Relaxed structures from a DFT study of F2 adsorbed on bare Ge(100), with buckled dimers (p(2×2))

They can include metastable forms and reference structures, such as a clean host or a free molecule. Learned potentials proposed many of the starting structures, and made any amorphous part.

A slab (F2Ge56H16), relaxed in r2SCAN+rVV10 with the first 32 atoms held:
74
Lattice="11.3135 0 0 0 11.3135 0 0 0 27" pbc="T T F"
H 3.683 0.842 5.007
H 9.322 0.855 5
H 4.815 1.974 5.007
H 10.459 1.992 5
H 0.855 3.665 5
H 6.498 3.683 5.007
H 1.992 4.802 5
H 7.63 4.815 5.007
H 3.665 6.511 5
H 9.34 6.498 5.007
H 4.802 7.649 5
H 10.472 7.63 5.007
H 0.842 9.34 5.007
H 6.511 9.322 5
H 1.974 10.472 5.007
H 7.649 10.459 5
Ge 2.828 0 5.938
Ge 8.485 0 5.938
Ge 0 2.828 5.938
Ge 5.657 2.828 5.938
Ge 2.828 5.657 5.938
Ge 8.485 5.657 5.938
Ge 0 8.485 5.938
Ge 5.657 8.485 5.938
Ge 1.414 1.414 7.353
Ge 7.071 1.414 7.353
Ge 4.243 4.243 7.353
Ge 9.899 4.243 7.353
Ge 1.414 7.071 7.353
Ge 7.071 7.071 7.353
Ge 4.243 9.899 7.353
Ge 9.899 9.899 7.353
Ge 11.304 0.008 8.757
Ge 8.521 2.789 8.757
Ge 2.793 2.864 8.76
Ge 0.004 5.652 8.766
Ge 5.649 5.666 8.757
Ge 2.868 8.449 8.757
Ge 8.44 8.53 8.764
Ge 5.671 11.299 8.762
Ge 4.229 1.427 10.084
Ge 7.083 4.221 10.084
Ge 9.872 7.098 10.096
Ge 1.436 9.887 10.084
Ge 9.909 1.387 10.246
Ge 4.269 7.061 10.246
Ge 1.4 4.257 10.254
Ge 7.053 9.917 10.275
Ge 5.689 2.797 11.463
Ge 8.483 5.645 11.48
Ge 0.012 8.487 11.48
Ge 2.86 11.282 11.463
Ge 8.491 0.01 11.727
Ge 11.291 2.835 11.692
Ge 2.821 5.679 11.692
Ge 5.646 8.479 11.727
Ge 1.463 1.353 12.997
Ge 4.303 4.194 12.997
Ge 7.103 1.57 13.057
Ge 9.751 4.204 13.071
Ge 7.231 7.115 13.069
Ge 1.453 7.219 13.071
Ge 9.855 9.739 13.069
Ge 4.086 9.867 13.057
Ge 10.626 6.344 13.842
Ge 6.443 4.96 13.875
Ge 0.696 10.527 13.875
Ge 5.212 0.444 14.156
Ge 3.425 2.232 14.191
Ge 8.082 3.222 14.701
Ge 8.933 8.037 14.682
Ge 2.434 8.887 14.702
F 5.58 0.076 15.833
F 2.973 2.683 15.825

A slab (F2Ge56H16), relaxed in r2SCAN+rVV10 with the first 32 atoms held:
74
Lattice="11.3135 0 0 0 11.3135 0 0 0 27" pbc="T T F"
H 3.68 0.84 5.01
H 9.32 0.86 5
H 4.82 1.97 5.01
H 10.46 1.99 5
H 0.86 3.66 5
H 6.5 3.68 5.01
H 1.99 4.8 5
H 7.63 4.82 5.01
H 3.66 6.51 5
H 9.34 6.5 5.01
H 4.8 7.65 5
H 10.47 7.63 5.01
H 0.84 9.34 5.01
H 6.51 9.32 5
H 1.97 10.47 5.01
H 7.65 10.46 5
Ge 2.83 0 5.94
Ge 8.48 0 5.94
Ge 0 2.83 5.94
Ge 5.66 2.83 5.94
Ge 2.83 5.66 5.94
Ge 8.48 5.66 5.94
Ge 0 8.48 5.94
Ge 5.66 8.48 5.94
Ge 1.41 1.41 7.35
Ge 7.07 1.41 7.35
Ge 4.24 4.24 7.35
Ge 9.9 4.24 7.35
Ge 1.41 7.07 7.35
Ge 7.07 7.07 7.35
Ge 4.24 9.9 7.35
Ge 9.9 9.9 7.35
Ge 11.293 0.017 8.758
Ge 8.523 2.787 8.759
Ge 2.785 2.859 8.754
Ge 0.012 5.652 8.757
Ge 5.653 5.657 8.766
Ge 2.873 8.437 8.753
Ge 8.451 8.525 8.755
Ge 5.658 11.298 8.757
Ge 4.233 1.44 10.089
Ge 7.096 4.215 10.103
Ge 9.871 7.078 10.09
Ge 1.43 9.881 10.058
Ge 1.398 4.261 10.24
Ge 7.05 9.913 10.24
Ge 9.91 1.401 10.263
Ge 4.261 7.05 10.26
Ge 5.624 2.846 11.49
Ge 8.465 5.687 11.491
Ge 0.012 8.497 11.455
Ge 2.814 11.3 11.453
Ge 8.441 0.019 11.703
Ge 11.292 2.869 11.703
Ge 2.864 5.605 11.704
Ge 5.706 8.447 11.704
Ge 1.576 1.512 13.016
Ge 1.36 7.072 13.001
Ge 9.797 9.735 13.018
Ge 4.239 9.954 12.999
Ge 7.122 1.611 13.074
Ge 4.278 4.119 13.086
Ge 9.702 4.191 13.073
Ge 7.192 7.033 13.085
Ge 0.495 10.815 13.814
Ge 4.972 0.802 13.859
Ge 10.512 6.34 13.86
Ge 2.258 9.054 14.128
Ge 6.256 5.055 14.234
Ge 3.238 2.445 14.668
Ge 8.052 3.26 14.734
Ge 8.866 8.071 14.668
F 5.711 5.598 15.822
F 2.503 8.812 15.844
